Relaxed structures: amorphous B54Si38La8 oxynitride with 24% N

A learned potential made each cell by melting and quenching, and DFT then relaxed it at 0 K.

A cell of the glass, with its volume free (B21La3N14O45Si15), relaxed in r2SCAN+rVV10:
98
Lattice="10.8829 0 0 0 10.8829 0 0 0 10.8829" pbc="T T T"
B 2.208 7.459 0.11
B 10.222 10.255 0.06
Si 9.408 5.066 0.18
O 0.961 7.974 0.198
N 6.199 3.709 0.633
B 3.498 10.773 0.631
O 10.717 0.454 0.707
O 9.687 9.191 0.716
Si 10.335 7.701 0.776
O 10.802 4.537 0.879
O 3.037 7.421 1.199
La 6.658 1.235 1.251
Si 4.507 6.703 1.305
O 8.296 4.781 1.381
O 5.644 7.88 1.418
N 4.213 0.36 1.647
B 7.101 4.11 1.62
O 10.133 2.591 1.986
B 10.67 3.84 2.046
Si 10.197 0.988 2.179
O 10.393 7.224 2.331
N 8.685 0.382 2.497
B 5.724 8.695 2.499
O 6.662 9.695 2.548
O 4.561 5.823 2.631
O 6.895 3.596 2.938
Si 4.016 0.905 3.229
O 0.489 0.653 3.258
N 0.024 4.449 3.35
B 9.465 7.313 3.32
Si 8.097 9.957 3.329
O 5.332 1.891 3.381
O 4.852 8.48 3.537
O 2.627 1.641 3.573
B 5.72 3.221 3.558
O 2.442 4.63 3.604
O 8.783 8.489 3.557
Si 3.91 5.199 3.95
B 1.392 1.278 4.067
B 1.184 4.596 4.147
B 9.704 4.807 4.097
N 9.179 6.155 4.165
O 4.932 4.01 4.325
O 4.185 10.623 4.344
B 4.25 9.282 4.447
O 9.042 3.819 4.79
O 6.757 6.494 4.818
O 7.699 10.436 4.852
O 3.743 6.291 5.134
B 8.103 6.329 5.091
O 1.047 1.544 5.354
O 1.002 4.738 5.509
O 3.591 8.695 5.515
O 8.817 1.732 5.863
B 9.243 3.046 5.885
B 3.399 7.369 5.858
Si 8.51 0.182 6.062
Si 6.584 7.004 6.395
O 6.431 8.606 6.426
O 9.778 10.106 6.383
O 8.227 6.536 6.504
Si 1.619 1.514 6.897
O 3.041 0.812 7.021
Si 0.577 4.294 7.022
N 9.84 3.65 7.073
O 5.477 3.91 7.122
O 2.825 7.284 7.094
B 0.078 10.047 7.127
O 5.532 6.349 7.369
O 0.629 8.865 7.402
O 1.533 3.032 7.462
O 7.502 10.879 7.455
N 0.559 0.432 7.767
Si 6.648 9.34 7.897
B 5.192 5.077 7.962
N 0.783 5.617 8.024
N 7.422 2.652 8.216
B 6.331 3.567 8.166
Si 2.281 6.234 8.223
La 2.998 9.771 8.153
La 9.756 7.416 8.377
Si 9.069 3.127 8.512
O 3.723 5.284 8.532
O 5.232 9.698 8.475
O 7.788 8.517 8.623
B 10.457 0.525 8.824
Si 7.735 1.102 8.803
N 9.425 1.493 8.967
N 6.01 4.576 9.126
O 10.291 10.216 9.563
O 9.185 4.212 9.687
N 2.722 6.937 9.745
B 3.832 6.005 9.796
O 6.986 0.482 10.037
B 5.742 4.61 10.51
O 2.901 10.334 10.501
N 9.537 6.665 10.636
N 4.751 5.734 10.808

A cell of the glass, with its volume free (B21La3N14O45Si15), relaxed in r2SCAN+rVV10:
98
Lattice="10.6278 0 0 0 10.6278 0 0 0 10.6278" pbc="T T T"
Si 0.724 6.646 0.22
O 8.757 1.208 0.287
B 9.48 2.39 0.274
O 4.214 4.901 0.354
O 5.123 9.763 0.531
N 2.492 2.388 0.583
O 1.152 5.138 0.555
La 4.742 7.181 0.585
B 1.87 1.109 0.684
Si 6.794 9.556 0.843
Si 4.067 2.269 1.132
O 9.36 3.27 1.248
B 4.98 4.589 1.495
B 5.123 0.099 1.559
O 0.214 7.365 1.564
O 0.944 0.812 1.686
O 6.87 8.186 1.749
N 6.493 0.214 1.942
O 4.074 0.836 1.938
N 5.881 5.553 2.025
O 2.052 9.419 2.049
O 4.722 3.375 2.114
B 0.996 10.215 2.318
B 2.578 8.379 2.739
B 0.627 6.882 2.848
O 3.985 8.436 2.809
B 6.907 5.508 2.987
B 7.225 0.591 3.071
B 6.799 7.911 3.097
La 10.185 3.85 3.181
O 0.049 9.911 3.248
O 8.438 10.564 3.162
N 1.926 7.299 3.346
O 10.487 5.97 3.471
B 9.676 0.137 3.624
O 7.521 4.342 3.603
N 7.437 6.735 3.589
O 6.797 1.48 4.014
B 4.644 8.173 4.023
O 5.966 8.597 3.975
O 4.08 1.869 4.443
O 1.838 3.625 4.354
O 9.965 1.21 4.461
B 2.399 7.183 4.824
Si 5.613 1.901 5.005
B 7.8 6.838 4.975
Si 2.732 2.417 5.133
N 3.961 7.501 5.065
Si 7.493 4.255 5.255
B 2.385 4.576 5.331
O 2.161 5.856 5.397
O 1.725 1.232 5.519
O 8.21 8.051 5.48
O 1.722 8.249 5.53
N 6.04 3.429 5.713
O 8.949 3.623 5.656
O 7.581 5.778 5.831
Si 0.139 0.966 5.879
O 5.505 0.859 6.245
N 3.184 3.688 6.211
O 0.002 10.056 6.372
Si 4.639 7.188 6.613
Si 0.736 8.63 6.702
O 7.514 10.332 6.681
B 9.83 3.519 6.823
Si 4.779 4.011 6.764
Si 7.554 8.698 6.805
O 4.916 5.594 6.867
N 10.148 2.058 7.045
O 10.389 7.355 6.982
B 6.504 0.501 7.113
N 5.982 8.126 7.069
N 10.367 4.545 7.581
Si 0.075 6.11 7.987
O 1.788 6.19 8.15
O 1.608 8.848 8.094
O 4.841 3.212 8.208
O 8.34 8.432 8.2
N 4.071 7.602 8.298
O 6.418 0.995 8.404
O 1.59 1.415 8.441
B 5.508 8.008 8.456
Si 10.576 1.525 8.603
O 3.815 0.768 8.716
Si 2.446 7.604 8.723
Si 5.082 1.763 8.958
O 9.82 0.16 9.063
B 2.53 0.71 9.168
B 7.637 8.614 9.357
O 10.354 6.641 9.542
La 2.168 4.025 9.574
N 6.329 8.045 9.604
O 10.38 2.598 9.823
B 8.903 0.118 10.095
O 2.107 0.136 10.341
O 2.173 7.447 10.348
N 8.056 9.609 10.339
O 5.178 2.095 10.526

A cell of the glass, with its volume free (B22La3N15O45Si15), relaxed in r2SCAN+rVV10:
100
Lattice="10.8293 0 0 0 10.8293 0 0 0 10.8293" pbc="T T T"
O 3.524 9.827 0.033
B 2.192 9.526 0.123
Si 3.344 2.573 0.228
O 2.052 1.584 0.435
O 2.649 3.97 0.648
Si 5.02 9.6 0.692
O 1.212 10.28 0.764
O 8.171 0.873 0.923
B 1.092 0.796 1.018
O 5.602 5.56 1.074
O 3.117 6.48 1.11
O 7.853 4.559 1.271
O 10.786 7.436 1.334
O 5.121 8.12 1.345
O 4.455 2.215 1.361
O 10.187 4.22 1.671
Si 4.561 6.694 1.739
B 8.907 3.892 1.801
N 10.814 1.256 1.944
O 5.013 10.536 2.003
Si 9.115 1.093 2.178
Si 6.677 5.229 2.285
B 0.519 4.245 2.466
Si 4.845 1.196 2.56
O 8.498 2.759 2.616
O 1.119 5.442 2.644
O 7.399 6.617 2.634
Si 0.377 6.894 2.804
B 7.037 2.751 3.057
N 6.416 1.521 3.169
B 0.421 1.919 3.219
O 0.978 3.175 3.15
O 4.854 6.208 3.258
N 6.435 3.987 3.438
N 8.565 0.307 3.58
O 3.615 1.233 3.608
N 1.52 7.872 3.638
O 8.31 8.812 3.56
B 9.217 9.827 3.709
N 9.866 6.598 3.848
Si 8.288 7.238 3.812
N 10.612 9.789 3.919
B 1.128 9.233 3.984
B 7.234 0.656 4.108
O 0.178 1.413 4.443
B 4.5 6.129 4.644
B 5.679 3.949 4.745
B 2.095 7.008 4.703
N 1.82 10.317 4.699
B 0.362 0.032 4.849
Si 2.988 0.644 4.991
N 3.361 6.734 5.126
O 7.608 6.876 5.236
N 6.83 0.505 5.442
O 5.425 2.781 5.417
N 5.287 5.158 5.404
Si 10.33 6.646 5.51
O 1.096 6.351 5.569
O 2.303 1.998 5.732
O 4.202 0.403 6.023
O 10.098 8.13 6.102
Si 5.54 1.32 6.159
B 7.966 6.058 6.296
O 10.741 10.637 6.303
B 2.293 3.108 6.364
O 9.327 5.708 6.398
B 5.76 5.092 6.819
O 2.269 4.162 7.011
La 8.489 0.396 7.119
O 4.694 8.038 7.094
Si 0.086 9.164 7.057
O 8.867 2.765 7.249
N 7.011 5.601 7.23
La 2.829 6.758 7.5
O 1.484 8.632 7.517
O 5.726 1.594 7.79
O 5.104 4.33 7.81
B 5.583 8.437 7.948
O 6.599 9.409 8.02
B 8.75 3.527 8.242
O 9.769 9.318 8.274
B 4.216 4.155 8.892
B 5.351 1.987 9.078
B 9.312 8.374 9.168
O 8.385 0.493 9.28
O 8.597 4.212 9.297
O 5.727 7.86 9.287
B 6.761 8.944 9.445
N 4.141 2.78 9.474
N 3.77 5.371 9.462
La 6.805 5.733 9.593
O 10.187 7.414 9.599
O 8.043 8.228 9.63
O 6.216 1.743 10.117
O 1.22 5.863 10.322
Si 7.296 0.535 10.415
O 1.742 8.367 10.385
N 6.375 9.917 10.536
Si 0.551 7.297 10.657
Si 2.725 5.408 10.762

A cell of the glass, with its volume free (B21La3N14O45Si15), relaxed in r2SCAN+rVV10:
98
Lattice="11.0524 0 0 0 11.0524 0 0 0 11.0524" pbc="T T T"
B 8.961 6.733 0.219
B 10.393 0.801 0.281
N 0.629 1.633 0.334
O 3.572 7.924 0.314
Si 3.441 0.41 0.714
O 5.611 3.799 0.766
B 4.233 4.062 0.77
N 9.24 5.624 0.838
O 0.93 7.743 0.756
La 6.891 0.728 0.893
O 4.708 10.36 0.987
N 9.321 0.964 1.148
O 6.001 8.149 1.11
Si 4.519 8.768 1.272
B 10.19 4.924 1.532
O 10.127 3.567 1.84
O 3.466 4.295 1.813
O 0.378 5.47 2.023
B 6.533 7.381 2.101
N 3.016 1.173 2.157
Si 0.692 7.072 2.204
Si 9.231 2.224 2.273
N 7.602 2.435 2.422
La 1.54 3.129 2.414
O 6.027 6.127 2.374
O 4.061 8.631 2.824
O 10.44 7.69 2.938
O 7.479 7.969 2.888
O 5.251 1.577 3.04
O 2.045 7.328 3.073
B 3.867 1.611 3.153
Si 6.426 2.617 3.534
B 6.304 5.395 3.508
B 3.031 8.177 3.587
O 5.839 4.134 3.692
O 9.909 1.945 3.77
O 3.276 2.288 4.277
B 10.235 7.989 4.253
Si 7.572 7.526 4.446
O 0.617 3.729 4.524
O 7.038 5.978 4.528
Si 10.34 2.981 4.942
O 9.097 7.657 4.92
N 2.914 8.538 4.966
O 0.161 8.607 4.965
O 6.79 2.139 5.065
O 9.027 4.03 5.302
O 6.623 8.464 5.307
O 1.322 6.278 5.525
Si 1.455 7.915 5.596
B 3.441 9.626 5.83
Si 3.322 2.667 5.863
B 7.977 3.973 6.038
B 6.139 2.781 6.102
O 3.152 4.31 6.107
O 2.625 10.701 6.053
O 10.498 2.263 6.386
O 4.84 2.452 6.39
O 4.625 9.605 6.478
Si 1.916 5.246 6.608
N 2.102 1.901 6.817
N 6.863 3.86 6.77
Si 6.005 8.787 6.775
B 1.87 0.444 6.865
O 1.479 8.256 7.173
Si 0.651 2.694 7.402
O 0.855 4.314 7.387
O 7.058 9.801 7.468
O 5.719 7.427 7.578
O 0.85 10.963 7.619
O 2.606 6.226 7.785
O 9.286 0.099 8.052
B 2.02 7.479 8.127
La 5.24 5.35 8.165
O 6.901 1.164 8.446
Si 7.763 10.807 8.512
Si 10.753 0.375 8.712
N 0.156 2.081 8.908
O 5.149 2.712 8.97
B 6.435 2.181 9.17
O 1.953 7.957 9.365
B 4.261 2.587 10.043
O 6.496 5.033 9.956
N 7.658 10.235 10.097
B 0.626 2.496 10.211
O 7.085 2.712 10.282
N 10.806 10.842 10.303
O 1.1 3.797 10.366
N 3.588 3.809 10.446
B 8.164 9.03 10.392
B 2.287 4.449 10.461
B 6.444 3.961 10.73
O 2.262 5.786 10.678
N 8.61 7.843 10.661
B 1.099 0.211 10.823
O 4.389 1.437 10.772
Si 2.165 7.379 10.835
N 2.306 10.666 10.895

A cell of the glass, with its volume free (B21La3N14O45Si15), relaxed in r2SCAN+rVV10:
98
Lattice="10.5933 0 0 0 10.5933 0 0 0 10.5933" pbc="T T T"
O 1.006 0.713 0.024
N 7.278 3.881 0.058
O 0.121 4.812 0.094
O 8.247 6.326 0.186
O 2.134 8.657 0.234
O 8.748 8.896 0.219
B 7.69 9.761 0.244
O 3.285 0.792 0.725
O 5.717 2.13 0.651
N 0.114 7.2 0.895
B 0.95 8.368 0.863
Si 9.015 7.487 0.951
B 0.316 0.172 1.074
B 0.329 5.706 1.061
O 7.497 10.546 1.346
Si 4.449 1.623 1.464
N 3.63 6.014 1.528
O 0.422 9.491 1.504
N 9.978 1.103 1.677
O 1.524 2.756 1.89
O 3.834 3.054 2.051
La 5.759 4.541 2.131
O 0.459 5.375 2.396
B 4.041 7.036 2.403
Si 8.575 0.459 2.466
N 8.127 7.488 2.505
B 2.569 3.284 2.649
B 6.732 7.39 2.558
N 5.475 7.182 2.66
O 4.926 0.872 2.821
Si 0.283 2.164 2.759
N 9.768 3.382 3.142
O 3.114 7.872 3.101
B 10.3 4.704 3.331
O 8.04 1.593 3.405
O 9.054 9.834 3.399
O 7.351 3.713 3.824
O 0.941 1.192 3.891
B 8.559 2.843 3.939
O 2.423 3.778 3.859
Si 8.618 8.385 3.905
B 4.645 1.132 4.145
O 10 5.463 4.447
Si 2.423 7.992 4.55
O 5.086 4.416 4.582
O 3.487 0.576 4.655
B 0.072 6.629 4.679
O 1.468 6.664 4.842
N 9.978 7.875 4.8
O 7.254 8.528 4.772
O 5.494 1.879 4.927
Si 1.897 0.442 4.96
Si 6.231 3.362 5.001
N 1.443 9.352 4.976
O 8.98 2.665 5.33
B 0.061 9.052 5.383
O 3.661 7.673 5.604
La 3.077 4.817 5.823
O 6.851 6.312 6.1
Si 6.967 7.892 6.241
O 9.945 9.855 6.263
O 1.603 1.104 6.396
B 8.498 3.271 6.428
N 7.095 3.67 6.468
B 4.249 8.495 6.543
O 0.988 4.173 6.581
O 5.58 8.506 6.81
B 8.764 9.692 6.979
Si 6.475 5.124 7.18
O 8.195 8.447 7.15
O 3.463 9.371 7.223
O 3.61 2.454 7.415
B 0.226 3.457 7.363
O 8.141 0.191 7.54
O 9.412 3.437 7.518
N 4.835 5.098 7.592
Si 2.153 1.729 7.765
N 5.324 0.68 8.135
B 4.832 2.074 8.143
O 0.871 2.6 8.344
O 7.428 5.549 8.44
Si 4.014 10.236 8.504
Si 6.949 0.455 8.651
B 4.633 4.264 8.722
N 2.674 0.623 8.936
N 5.429 3.047 8.936
O 7.452 1.763 9.485
O 3.311 7.029 9.567
O 4.165 9.202 9.737
O 6.922 9.827 9.722
O 3.707 4.5 9.762
Si 7.152 5.426 10.016
B 3.183 8.285 10.048
B 6.441 2.754 10.067
La 9.59 2.963 10.206
B 2.349 0.694 10.325
Si 4.005 5.906 10.508
O 5.684 6.037 10.453

A cell of the glass, with its volume free (B21La3N14O45Si15), relaxed in r2SCAN+rVV10:
98
Lattice="10.9973 0 0 0 10.9973 0 0 0 10.9973" pbc="T T T"
Si 2.114 5.701 0.105
O 8.788 8.783 0.099
O 5.346 8.92 0.081
Si 3.899 9.701 0.162
Si 6.836 2.135 0.52
O 5.911 6.252 0.533
O 10.195 10.964 0.585
B 0.416 0.51 0.766
O 3.485 5.229 0.824
O 1.131 6.675 0.977
O 5.401 1.931 1.163
O 10.545 3.028 1.257
Si 9.565 9.574 1.277
N 7.765 3.286 1.364
Si 9.273 4.06 1.459
Si 4.69 5.967 1.601
O 10.811 8.603 1.589
O 3.371 10.095 1.643
O 1.253 0.232 1.719
B 0.812 7.714 1.804
O 3.257 1.516 1.957
O 4.123 7.328 2.145
B 2.603 0.284 2.23
B 4.577 1.691 2.21
O 8.529 9.874 2.444
O 9.648 5.097 2.627
O 5.271 4.976 2.758
O 1.497 7.866 3.004
B 7.269 10.279 2.962
O 6.191 9.528 3.108
O 7.271 0.635 3.379
O 5.068 1.641 3.505
La 3.948 8.888 3.715
O 2.571 10.981 3.684
B 6.294 1.292 4.06
N 0.994 5.391 4.128
Si 10.223 5.454 4.103
B 2.152 4.815 4.308
Si 4.958 5.073 4.33
O 10.329 7.094 4.37
Si 0.987 7.24 4.429
N 3.392 4.373 4.635
O 2.105 2.376 4.84
O 5.072 6.632 4.766
N 0.173 0.437 4.908
Si 1.782 0.74 4.901
O 5.977 4.21 5.225
O 9.424 4.69 5.218
B 3.22 3.031 5.279
O 6.478 1.654 5.377
N 2.06 7.767 5.552
B 10.158 0.561 5.694
B 5.617 7.478 5.736
O 5.146 8.77 5.739
Si 5.803 2.884 6.234
O 2.587 0.291 6.275
N 4.079 2.572 6.325
N 9.131 0.67 6.536
O 6.468 7.128 6.704
La 7.974 5.336 6.825
B 1.824 7.788 6.941
Si 3.49 1.231 7.255
O 0.466 7.706 7.375
B 8.377 1.054 7.489
N 6.635 3.391 7.579
O 2.869 7.934 7.873
La 5.29 9.124 7.922
N 4.751 0.432 8.076
O 9.343 5.242 8.53
O 9.4 8.145 8.497
B 10.795 8.1 8.479
N 7.684 1.39 8.625
N 2.73 1.5 8.843
B 7.022 2.736 8.751
O 7.642 10.061 9.135
B 3.961 0.694 9.236
O 4.566 7.208 9.347
B 3.088 7.503 9.299
O 7.038 7.624 9.529
B 7.567 0.368 9.636
B 1.694 0.918 9.606
O 10.408 3.394 9.562
B 9.583 4.552 9.621
O 0.448 8.512 9.604
Si 8.322 8.63 9.6
O 1.298 10.633 9.615
O 2.341 6.357 9.658
B 1.546 9.292 9.805
N 6.891 3.198 10.126
N 2.821 8.786 10.192
O 4.122 0.165 10.474
Si 5.713 7.439 10.477
O 0.924 1.557 10.701
Si 0.34 3.132 10.845
O 7.329 0.652 10.948
O 1.432 4.256 10.903
N 8.924 4.805 10.911
B 7.752 3.963 10.982
